Relaxed crystal structures

LiFe2P2 (I4/mmm), relaxed in PBE:
{"group": "I4/mmm", "cell": {"a": 3.751, "c": 9.062}, "sites": [["Li", "2a", 0, 0, 0], ["Fe", "4d", 0, 0.5, 0.25], ["P", "4e", 0, 0, 0.3733]]}
